Relaxed structures from a DFT study of the reaction PH3(g) → PH2* + H* (dissociative adsorption) at the two atoms of the upper terrace's last dimer (bare Si and bare Si) on clean Si(001)-2×1 with rebonded SB steps

They can include metastable forms and reference structures, such as a clean host or a free molecule. Learned potentials proposed many of the starting structures, and made any amorphous part.

A slab (H67PSi204), relaxed in r2SCAN+rVV10 with the first 128 atoms held:
272
Lattice="15.3748 0 0 0 30.7495 0 0 0 25" pbc="T T F"
H 1.922 0.789 6
H 5.766 0.789 6
H 9.609 0.789 6
H 13.453 0.789 6
H 1.922 3.055 6
H 5.766 3.055 6
H 9.609 3.055 6
H 13.453 3.055 6
H 1.922 4.633 6
H 5.766 4.633 6
H 9.609 4.633 6
H 13.453 4.633 6
H 1.922 6.899 6
H 5.766 6.899 6
H 9.609 6.899 6
H 13.453 6.899 6
H 1.922 8.476 6
H 5.766 8.476 6
H 9.609 8.476 6
H 13.453 8.476 6
H 1.922 10.742 6
H 5.766 10.742 6
H 9.609 10.742 6
H 13.453 10.742 6
H 1.922 12.32 6
H 5.766 12.32 6
H 9.609 12.32 6
H 13.453 12.32 6
H 1.922 14.586 6
H 5.766 14.586 6
H 9.609 14.586 6
H 13.453 14.586 6
H 1.922 16.164 6
H 5.766 16.164 6
H 9.609 16.164 6
H 13.453 16.164 6
H 1.922 18.43 6
H 5.766 18.43 6
H 9.609 18.43 6
H 13.453 18.43 6
H 1.922 20.007 6
H 5.766 20.007 6
H 9.609 20.007 6
H 13.453 20.007 6
H 1.922 22.273 6
H 5.766 22.273 6
H 9.609 22.273 6
H 13.453 22.273 6
H 1.922 23.851 6
H 5.766 23.851 6
H 9.609 23.851 6
H 13.453 23.851 6
H 1.922 26.117 6
H 5.766 26.117 6
H 9.609 26.117 6
H 13.453 26.117 6
H 1.922 27.695 6
H 5.766 27.695 6
H 9.609 27.695 6
H 13.453 27.695 6
H 1.922 29.961 6
H 5.766 29.961 6
H 9.609 29.961 6
H 13.453 29.961 6
Si 1.922 1.922 6.968
Si 5.766 1.922 6.968
Si 9.609 1.922 6.968
Si 13.453 1.922 6.968
Si 1.922 5.766 6.968
Si 5.766 5.766 6.968
Si 9.609 5.766 6.968
Si 13.453 5.766 6.968
Si 1.922 9.609 6.968
Si 5.766 9.609 6.968
Si 9.609 9.609 6.968
Si 13.453 9.609 6.968
Si 1.922 13.453 6.968
Si 5.766 13.453 6.968
Si 9.609 13.453 6.968
Si 13.453 13.453 6.968
Si 1.922 17.297 6.968
Si 5.766 17.297 6.968
Si 9.609 17.297 6.968
Si 13.453 17.297 6.968
Si 1.922 21.14 6.968
Si 5.766 21.14 6.968
Si 9.609 21.14 6.968
Si 13.453 21.14 6.968
Si 1.922 24.984 6.968
Si 5.766 24.984 6.968
Si 9.609 24.984 6.968
Si 13.453 24.984 6.968
Si 1.922 28.828 6.968
Si 5.766 28.828 6.968
Si 9.609 28.828 6.968
Si 13.453 28.828 6.968
Si 0 1.922 8.327
Si 3.844 1.922 8.327
Si 7.687 1.922 8.327
Si 11.531 1.922 8.327
Si 0 5.766 8.327
Si 3.844 5.766 8.327
Si 7.687 5.766 8.327
Si 11.531 5.766 8.327
Si 0 9.609 8.327
Si 3.844 9.609 8.327
Si 7.687 9.609 8.327
Si 11.531 9.609 8.327
Si 0 13.453 8.327
Si 3.844 13.453 8.327
Si 7.687 13.453 8.327
Si 11.531 13.453 8.327
Si 0 17.297 8.327
Si 3.844 17.297 8.327
Si 7.687 17.297 8.327
Si 11.531 17.297 8.327
Si 0 21.14 8.327
Si 3.844 21.14 8.327
Si 7.687 21.14 8.327
Si 11.531 21.14 8.327
Si 0 24.984 8.327
Si 3.844 24.984 8.327
Si 7.687 24.984 8.327
Si 11.531 24.984 8.327
Si 0 28.828 8.327
Si 3.844 28.828 8.327
Si 7.687 28.828 8.327
Si 11.531 28.828 8.327
Si 3.834 3.847 9.618
Si 7.686 3.842 9.616
Si 11.537 3.847 9.618
Si 15.373 3.832 9.62
Si 0.012 11.529 9.628
Si 3.884 11.519 9.612
Si 7.695 11.53 9.611
Si 11.582 11.519 9.611
Si 0.012 26.908 9.617
Si 3.889 26.923 9.618
Si 7.699 26.908 9.618
Si 11.579 26.923 9.618
Si 3.855 15.374 9.675
Si 7.653 15.372 9.671
Si 11.541 15.375 9.674
Si 15.34 15.372 9.673
Si 3.874 19.217 9.717
Si 7.655 19.218 9.711
Si 11.559 19.217 9.717
Si 15.341 19.218 9.711
Si 3.853 23.06 9.674
Si 7.654 23.063 9.673
Si 11.54 23.06 9.674
Si 15.341 23.063 9.672
Si 3.847 7.71 9.789
Si 7.685 7.709 9.797
Si 11.522 7.709 9.788
Si 15.372 7.71 9.798
Si 3.831 30.737 9.787
Si 7.685 30.729 9.778
Si 11.536 30.737 9.787
Si 15.372 30.727 9.788
Si 1.916 3.851 10.948
Si 5.76 3.911 10.932
Si 9.611 3.908 10.933
Si 13.454 3.851 10.949
Si 1.957 11.489 10.896
Si 9.647 11.475 10.855
Si 5.786 11.561 10.944
Si 1.953 26.946 10.885
Si 9.642 26.945 10.884
Si 13.485 11.562 10.98
Si 9.593 15.346 10.963
Si 1.907 15.352 10.963
Si 1.915 19.215 11.01
Si 9.602 19.211 11.013
Si 1.907 23.079 10.965
Si 9.594 23.077 10.966
Si 5.801 26.866 10.97
Si 13.49 26.868 10.971
Si 5.751 15.397 11.082
Si 13.435 15.402 11.081
Si 5.748 23.024 11.081
Si 13.435 23.025 11.081
Si 9.606 7.733 11.238
Si 1.924 7.75 11.228
Si 5.762 7.751 11.239
Si 13.443 7.764 11.228
Si 5.768 19.212 11.186
Si 13.454 19.213 11.186
Si 1.911 30.707 11.237
Si 5.763 30.67 11.209
Si 9.602 30.684 11.212
Si 13.454 30.692 11.235
Si 1.927 13.387 12.214
Si 9.611 13.361 12.183
Si 9.615 25.05 12.202
Si 1.927 25.05 12.202
Si 1.9 17.262 12.311
Si 9.584 17.255 12.315
Si 1.901 21.167 12.313
Si 9.589 21.164 12.314
Si 5.752 1.998 12.418
Si 9.615 2.004 12.421
Si 5.744 13.429 12.35
Si 13.414 13.445 12.365
Si 5.732 24.984 12.358
Si 13.42 24.985 12.358
Si 1.802 2.017 12.475
Si 13.565 2.009 12.472
Si 2.02 5.696 12.457
Si 5.748 5.685 12.47
Si 9.621 5.676 12.473
Si 13.35 5.704 12.455
Si 5.654 9.841 12.518
Si 9.714 9.819 12.493
Si 2 28.642 12.538
Si 9.691 28.638 12.54
Si 2.024 9.797 12.56
Si 13.328 9.814 12.578
Si 5.777 17.245 12.558
Si 13.459 17.247 12.559
Si 5.774 21.177 12.559
Si 13.46 21.177 12.559
Si 5.657 28.621 12.556
Si 13.347 28.626 12.555
Si 3.791 2.994 13.191
Si 11.58 2.994 13.191
Si 7.681 3.071 13.18
Si 15.37 4.805 13.191
Si 7.681 27.731 13.347
Si 15.368 27.731 13.348
Si 15.37 10.69 13.355
Si 7.697 10.637 13.491
Si 3.814 12.909 13.617
Si 11.478 12.903 13.61
Si 0.031 13.148 13.574
Si 7.739 13.15 13.571
Si 0.037 25.276 13.571
Si 7.725 25.275 13.569
Si 3.8 25.503 13.615
Si 11.487 25.502 13.615
Si 7.683 5.27 13.814
Si 0.104 17.091 13.834
Si 3.743 17.111 13.793
Si 7.791 17.083 13.843
Si 11.427 17.104 13.799
Si 0.105 21.325 13.836
Si 3.743 21.304 13.799
Si 7.793 21.324 13.837
Si 11.43 21.302 13.8
Si 15.369 2.576 13.915
Si 3.867 5.203 13.87
Si 11.505 5.202 13.87
Si 3.842 10.42 14.021
Si 11.475 10.416 14.029
Si 3.809 27.995 13.992
Si 11.503 27.996 13.994
Si 2.879 14.922 14.396
Si 10.543 14.918 14.404
Si 2.874 23.486 14.404
Si 10.561 23.485 14.404
Si 2.906 19.206 14.536
Si 10.594 19.203 14.538
Si 0.684 19.209 14.81
Si 8.373 19.207 14.807
Si 0.655 15.011 15.023
Si 8.328 15.008 15.048
Si 0.651 23.41 15.016
Si 8.339 23.41 15.016
H 7.767 8.329 15.632
P 7.744 9.738 15.597
H 6.645 10.043 16.421
H 8.849 10.081 16.398

A slab (H67PSi204), relaxed in r2SCAN+rVV10 with the first 128 atoms held:
272
Lattice="15.3748 0 0 0 30.7495 0 0 0 25" pbc="T T F"
H 1.922 0.789 6
H 5.766 0.789 6
H 9.609 0.789 6
H 13.453 0.789 6
H 1.922 3.055 6
H 5.766 3.055 6
H 9.609 3.055 6
H 13.453 3.055 6
H 1.922 4.633 6
H 5.766 4.633 6
H 9.609 4.633 6
H 13.453 4.633 6
H 1.922 6.899 6
H 5.766 6.899 6
H 9.609 6.899 6
H 13.453 6.899 6
H 1.922 8.476 6
H 5.766 8.476 6
H 9.609 8.476 6
H 13.453 8.476 6
H 1.922 10.742 6
H 5.766 10.742 6
H 9.609 10.742 6
H 13.453 10.742 6
H 1.922 12.32 6
H 5.766 12.32 6
H 9.609 12.32 6
H 13.453 12.32 6
H 1.922 14.586 6
H 5.766 14.586 6
H 9.609 14.586 6
H 13.453 14.586 6
H 1.922 16.164 6
H 5.766 16.164 6
H 9.609 16.164 6
H 13.453 16.164 6
H 1.922 18.43 6
H 5.766 18.43 6
H 9.609 18.43 6
H 13.453 18.43 6
H 1.922 20.007 6
H 5.766 20.007 6
H 9.609 20.007 6
H 13.453 20.007 6
H 1.922 22.273 6
H 5.766 22.273 6
H 9.609 22.273 6
H 13.453 22.273 6
H 1.922 23.851 6
H 5.766 23.851 6
H 9.609 23.851 6
H 13.453 23.851 6
H 1.922 26.117 6
H 5.766 26.117 6
H 9.609 26.117 6
H 13.453 26.117 6
H 1.922 27.695 6
H 5.766 27.695 6
H 9.609 27.695 6
H 13.453 27.695 6
H 1.922 29.961 6
H 5.766 29.961 6
H 9.609 29.961 6
H 13.453 29.961 6
Si 1.922 1.922 6.968
Si 5.766 1.922 6.968
Si 9.609 1.922 6.968
Si 13.453 1.922 6.968
Si 1.922 5.766 6.968
Si 5.766 5.766 6.968
Si 9.609 5.766 6.968
Si 13.453 5.766 6.968
Si 1.922 9.609 6.968
Si 5.766 9.609 6.968
Si 9.609 9.609 6.968
Si 13.453 9.609 6.968
Si 1.922 13.453 6.968
Si 5.766 13.453 6.968
Si 9.609 13.453 6.968
Si 13.453 13.453 6.968
Si 1.922 17.297 6.968
Si 5.766 17.297 6.968
Si 9.609 17.297 6.968
Si 13.453 17.297 6.968
Si 1.922 21.14 6.968
Si 5.766 21.14 6.968
Si 9.609 21.14 6.968
Si 13.453 21.14 6.968
Si 1.922 24.984 6.968
Si 5.766 24.984 6.968
Si 9.609 24.984 6.968
Si 13.453 24.984 6.968
Si 1.922 28.828 6.968
Si 5.766 28.828 6.968
Si 9.609 28.828 6.968
Si 13.453 28.828 6.968
Si 0 1.922 8.327
Si 3.844 1.922 8.327
Si 7.687 1.922 8.327
Si 11.531 1.922 8.327
Si 0 5.766 8.327
Si 3.844 5.766 8.327
Si 7.687 5.766 8.327
Si 11.531 5.766 8.327
Si 0 9.609 8.327
Si 3.844 9.609 8.327
Si 7.687 9.609 8.327
Si 11.531 9.609 8.327
Si 0 13.453 8.327
Si 3.844 13.453 8.327
Si 7.687 13.453 8.327
Si 11.531 13.453 8.327
Si 0 17.297 8.327
Si 3.844 17.297 8.327
Si 7.687 17.297 8.327
Si 11.531 17.297 8.327
Si 0 21.14 8.327
Si 3.844 21.14 8.327
Si 7.687 21.14 8.327
Si 11.531 21.14 8.327
Si 0 24.984 8.327
Si 3.844 24.984 8.327
Si 7.687 24.984 8.327
Si 11.531 24.984 8.327
Si 0 28.828 8.327
Si 3.844 28.828 8.327
Si 7.687 28.828 8.327
Si 11.531 28.828 8.327
Si 7.687 3.834 9.616
Si 15.373 3.834 9.616
Si 3.842 3.854 9.615
Si 11.53 3.854 9.614
Si 0.011 11.528 9.628
Si 3.881 11.518 9.61
Si 7.694 11.529 9.611
Si 11.582 11.518 9.611
Si 0.012 26.907 9.618
Si 3.89 26.923 9.618
Si 7.7 26.907 9.618
Si 11.578 26.923 9.619
Si 3.854 15.374 9.675
Si 7.653 15.372 9.671
Si 11.542 15.375 9.673
Si 15.34 15.372 9.672
Si 3.874 19.218 9.717
Si 7.655 19.218 9.711
Si 11.56 19.218 9.717
Si 15.341 19.218 9.71
Si 3.853 23.06 9.674
Si 7.653 23.062 9.672
Si 11.54 23.06 9.674
Si 15.341 23.063 9.672
Si 3.841 7.711 9.784
Si 7.686 7.706 9.796
Si 11.529 7.71 9.783
Si 15.372 7.707 9.8
Si 3.84 30.736 9.793
Si 7.685 30.724 9.783
Si 11.527 30.736 9.793
Si 15.372 30.724 9.783
Si 1.921 3.845 10.94
Si 5.764 3.845 10.938
Si 9.609 3.844 10.939
Si 13.45 3.845 10.939
Si 1.956 11.486 10.897
Si 9.647 11.473 10.855
Si 5.783 11.561 10.942
Si 1.954 26.945 10.886
Si 9.642 26.943 10.886
Si 13.484 11.559 10.981
Si 9.594 15.347 10.962
Si 1.907 15.351 10.964
Si 1.915 19.216 11.01
Si 9.603 19.211 11.012
Si 1.907 23.079 10.965
Si 9.593 23.076 10.965
Si 5.803 26.866 10.97
Si 13.49 26.867 10.972
Si 5.75 15.399 11.081
Si 13.436 15.401 11.081
Si 5.748 23.024 11.081
Si 13.435 23.026 11.08
Si 1.925 7.742 11.235
Si 9.611 7.744 11.229
Si 5.758 7.762 11.229
Si 13.442 7.756 11.235
Si 5.768 19.213 11.186
Si 13.454 19.214 11.186
Si 1.911 30.701 11.228
Si 5.768 30.685 11.226
Si 9.598 30.699 11.228
Si 13.455 30.686 11.226
Si 1.926 13.385 12.214
Si 9.615 13.361 12.179
Si 1.927 25.049 12.203
Si 9.613 25.047 12.202
Si 5.74 13.43 12.347
Si 1.899 17.262 12.31
Si 9.585 17.256 12.314
Si 1.901 21.168 12.313
Si 9.588 21.164 12.314
Si 13.414 13.443 12.365
Si 5.734 24.984 12.356
Si 13.419 24.984 12.359
Si 1.813 2.01 12.457
Si 5.863 2.002 12.452
Si 9.503 2.008 12.456
Si 13.552 2.002 12.452
Si 2.028 5.681 12.458
Si 5.657 5.692 12.451
Si 9.719 5.683 12.455
Si 13.343 5.687 12.455
Si 5.648 9.846 12.522
Si 9.721 9.821 12.501
Si 2 28.644 12.538
Si 9.686 28.642 12.538
Si 2.025 9.794 12.561
Si 13.329 9.811 12.579
Si 5.775 17.247 12.559
Si 13.459 17.247 12.558
Si 5.775 21.176 12.559
Si 13.461 21.18 12.558
Si 5.661 28.624 12.553
Si 13.348 28.627 12.555
Si 3.841 2.902 13.194
Si 11.529 2.901 13.194
Si 7.686 4.791 13.177
Si 15.371 4.789 13.187
Si 7.681 27.73 13.348
Si 15.369 27.733 13.347
Si 15.371 10.688 13.356
Si 7.697 10.643 13.483
Si 3.813 12.909 13.617
Si 11.478 12.903 13.611
Si 0.03 13.145 13.575
Si 7.739 13.156 13.56
Si 0.037 25.277 13.57
Si 7.724 25.274 13.571
Si 3.802 25.505 13.614
Si 11.486 25.501 13.615
Si 0.104 17.094 13.834
Si 3.741 17.115 13.794
Si 7.791 17.089 13.843
Si 11.428 17.107 13.797
Si 0.104 21.329 13.836
Si 3.743 21.305 13.8
Si 7.793 21.331 13.837
Si 11.43 21.308 13.799
Si 7.681 2.566 13.889
Si 15.368 2.56 13.898
Si 3.847 5.132 13.904
Si 11.531 5.132 13.908
Si 3.838 10.421 14.028
Si 11.48 10.416 14.038
Si 3.814 27.996 13.989
Si 11.5 27.994 13.987
Si 2.879 14.925 14.395
Si 10.546 14.921 14.403
Si 2.879 23.489 14.405
Si 10.55 23.488 14.403
Si 2.897 19.209 14.535
Si 10.603 19.208 14.539
Si 0.676 19.211 14.815
Si 8.381 19.211 14.8
Si 0.654 15.012 15.019
Si 8.33 15.01 15.038
Si 0.656 23.412 15.015
Si 8.329 23.412 15.031
P 7.718 9.874 15.64
H 7.719 8.476 15.811
H 6.612 10.258 16.42
H 8.816 10.266 16.427

A slab (H67PSi204), relaxed in r2SCAN+rVV10 with the first 128 atoms held:
272
Lattice="15.3748 0 0 0 30.7495 0 0 0 25" pbc="T T F"
H 1.922 0.789 6
H 5.766 0.789 6
H 9.609 0.789 6
H 13.453 0.789 6
H 1.922 3.055 6
H 5.766 3.055 6
H 9.609 3.055 6
H 13.453 3.055 6
H 1.922 4.633 6
H 5.766 4.633 6
H 9.609 4.633 6
H 13.453 4.633 6
H 1.922 6.899 6
H 5.766 6.899 6
H 9.609 6.899 6
H 13.453 6.899 6
H 1.922 8.476 6
H 5.766 8.476 6
H 9.609 8.476 6
H 13.453 8.476 6
H 1.922 10.742 6
H 5.766 10.742 6
H 9.609 10.742 6
H 13.453 10.742 6
H 1.922 12.32 6
H 5.766 12.32 6
H 9.609 12.32 6
H 13.453 12.32 6
H 1.922 14.586 6
H 5.766 14.586 6
H 9.609 14.586 6
H 13.453 14.586 6
H 1.922 16.164 6
H 5.766 16.164 6
H 9.609 16.164 6
H 13.453 16.164 6
H 1.922 18.43 6
H 5.766 18.43 6
H 9.609 18.43 6
H 13.453 18.43 6
H 1.922 20.007 6
H 5.766 20.007 6
H 9.609 20.007 6
H 13.453 20.007 6
H 1.922 22.273 6
H 5.766 22.273 6
H 9.609 22.273 6
H 13.453 22.273 6
H 1.922 23.851 6
H 5.766 23.851 6
H 9.609 23.851 6
H 13.453 23.851 6
H 1.922 26.117 6
H 5.766 26.117 6
H 9.609 26.117 6
H 13.453 26.117 6
H 1.922 27.695 6
H 5.766 27.695 6
H 9.609 27.695 6
H 13.453 27.695 6
H 1.922 29.961 6
H 5.766 29.961 6
H 9.609 29.961 6
H 13.453 29.961 6
Si 1.922 1.922 6.968
Si 5.766 1.922 6.968
Si 9.609 1.922 6.968
Si 13.453 1.922 6.968
Si 1.922 5.766 6.968
Si 5.766 5.766 6.968
Si 9.609 5.766 6.968
Si 13.453 5.766 6.968
Si 1.922 9.609 6.968
Si 5.766 9.609 6.968
Si 9.609 9.609 6.968
Si 13.453 9.609 6.968
Si 1.922 13.453 6.968
Si 5.766 13.453 6.968
Si 9.609 13.453 6.968
Si 13.453 13.453 6.968
Si 1.922 17.297 6.968
Si 5.766 17.297 6.968
Si 9.609 17.297 6.968
Si 13.453 17.297 6.968
Si 1.922 21.14 6.968
Si 5.766 21.14 6.968
Si 9.609 21.14 6.968
Si 13.453 21.14 6.968
Si 1.922 24.984 6.968
Si 5.766 24.984 6.968
Si 9.609 24.984 6.968
Si 13.453 24.984 6.968
Si 1.922 28.828 6.968
Si 5.766 28.828 6.968
Si 9.609 28.828 6.968
Si 13.453 28.828 6.968
Si 0 1.922 8.327
Si 3.844 1.922 8.327
Si 7.687 1.922 8.327
Si 11.531 1.922 8.327
Si 0 5.766 8.327
Si 3.844 5.766 8.327
Si 7.687 5.766 8.327
Si 11.531 5.766 8.327
Si 0 9.609 8.327
Si 3.844 9.609 8.327
Si 7.687 9.609 8.327
Si 11.531 9.609 8.327
Si 0 13.453 8.327
Si 3.844 13.453 8.327
Si 7.687 13.453 8.327
Si 11.531 13.453 8.327
Si 0 17.297 8.327
Si 3.844 17.297 8.327
Si 7.687 17.297 8.327
Si 11.531 17.297 8.327
Si 0 21.14 8.327
Si 3.844 21.14 8.327
Si 7.687 21.14 8.327
Si 11.531 21.14 8.327
Si 0 24.984 8.327
Si 3.844 24.984 8.327
Si 7.687 24.984 8.327
Si 11.531 24.984 8.327
Si 0 28.828 8.327
Si 3.844 28.828 8.327
Si 7.687 28.828 8.327
Si 11.531 28.828 8.327
Si -0.001 3.834 9.615
Si 7.687 3.833 9.616
Si 3.842 3.854 9.615
Si 11.53 3.854 9.615
Si 0.01 11.53 9.62
Si 3.89 11.516 9.62
Si 7.697 11.53 9.619
Si 11.575 11.516 9.621
Si 0.01 26.906 9.62
Si 3.89 26.92 9.621
Si 7.698 26.907 9.618
Si 11.575 26.921 9.623
Si 3.846 15.379 9.673
Si 7.644 15.378 9.671
Si 11.538 15.379 9.674
Si 15.324 15.377 9.669
Si 3.886 19.218 9.707
Si 7.665 19.218 9.704
Si 11.581 19.218 9.71
Si 15.349 19.219 9.707
Si 3.845 23.058 9.673
Si 7.644 23.059 9.671
Si 11.538 23.058 9.674
Si 15.324 23.06 9.669
Si 3.841 7.712 9.784
Si 7.686 7.707 9.798
Si 11.529 7.712 9.784
Si 15.372 7.707 9.798
Si 3.841 30.734 9.795
Si 7.686 30.721 9.786
Si 11.529 30.733 9.796
Si 15.372 30.721 9.786
Si 1.92 3.843 10.939
Si 5.763 3.844 10.939
Si 9.61 3.844 10.939
Si 13.452 3.843 10.939
Si 1.954 11.513 10.889
Si 9.637 11.51 10.891
Si 1.953 26.923 10.889
Si 9.636 26.926 10.891
Si 5.802 11.583 10.975
Si 13.487 11.583 10.975
Si 1.891 15.371 10.952
Si 9.587 15.375 10.958
Si 1.931 19.219 10.995
Si 9.621 19.218 10.991
Si 1.89 23.066 10.953
Si 9.586 23.062 10.958
Si 5.802 26.853 10.974
Si 13.488 26.855 10.977
Si 5.739 15.425 11.082
Si 13.427 15.432 11.088
Si 5.739 23.012 11.081
Si 13.427 23.005 11.088
Si 1.923 7.747 11.232
Si 9.612 7.75 11.233
Si 5.757 7.759 11.231
Si 13.444 7.761 11.233
Si 5.78 19.218 11.17
Si 13.474 19.219 11.184
Si 1.912 30.69 11.231
Si 5.769 30.678 11.231
Si 9.6 30.687 11.234
Si 13.455 30.677 11.233
Si 1.933 13.409 12.208
Si 9.628 13.408 12.204
Si 1.932 25.027 12.209
Si 9.626 25.029 12.204
Si 1.91 17.271 12.297
Si 9.623 17.27 12.294
Si 1.91 21.166 12.298
Si 9.623 21.166 12.294
Si 5.741 13.471 12.361
Si 13.427 13.472 12.356
Si 5.742 24.966 12.36
Si 13.426 24.965 12.357
Si 1.811 2.005 12.456
Si 5.864 1.999 12.454
Si 9.504 2.004 12.456
Si 13.556 1.999 12.454
Si 2.026 5.682 12.457
Si 5.655 5.69 12.454
Si 9.717 5.684 12.457
Si 13.345 5.688 12.454
Si 2.008 9.813 12.549
Si 2.001 28.625 12.549
Si 5.662 9.828 12.561
Si 9.701 9.814 12.554
Si 13.343 9.83 12.564
Si 5.763 17.275 12.559
Si 13.438 17.276 12.577
Si 5.764 21.161 12.559
Si 13.438 21.162 12.577
Si 5.669 28.608 12.559
Si 9.693 28.623 12.554
Si 13.35 28.608 12.566
Si 3.84 2.9 13.19
Si 11.531 2.899 13.191
Si 7.685 4.797 13.186
Si 15.371 4.785 13.186
Si 7.688 10.723 13.354
Si 15.371 10.72 13.354
Si 7.688 27.708 13.36
Si 15.371 27.712 13.358
Si 3.802 12.998 13.622
Si 11.489 13.022 13.623
Si 0.044 13.181 13.57
Si 7.738 13.194 13.568
Si 7.737 25.239 13.571
Si 0.044 25.254 13.573
Si 3.804 25.44 13.621
Si 11.487 25.415 13.622
Si 0.103 17.079 13.82
Si 7.81 17.109 13.778
Si 3.725 17.245 13.805
Si 11.405 17.3 13.842
Si 11.404 21.137 13.842
Si 3.726 21.192 13.804
Si 7.809 21.328 13.777
Si 0.103 21.358 13.821
Si 7.683 2.568 13.889
Si 15.37 2.556 13.907
Si 3.842 5.129 13.903
Si 11.532 5.129 13.903
Si 3.818 10.483 13.992
Si 11.505 10.493 14.006
Si 11.505 27.947 14
Si 3.819 27.957 13.985
Si 2.912 15.034 14.427
Si 10.626 15.085 14.423
Si 2.915 23.405 14.427
Si 10.623 23.352 14.423
Si 0.917 19.219 14.561
Si 8.555 19.219 14.755
Si 0.682 15.035 15.037
Si 8.392 15.072 14.994
Si 0.685 23.4 15.039
Si 8.388 23.363 14.999
Si 3.142 19.219 15.064
Si 10.905 19.218 15.295
P 7.625 19.219 16.844
H 6.215 19.218 16.91
H 7.96 18.124 17.661
H 7.959 20.314 17.663
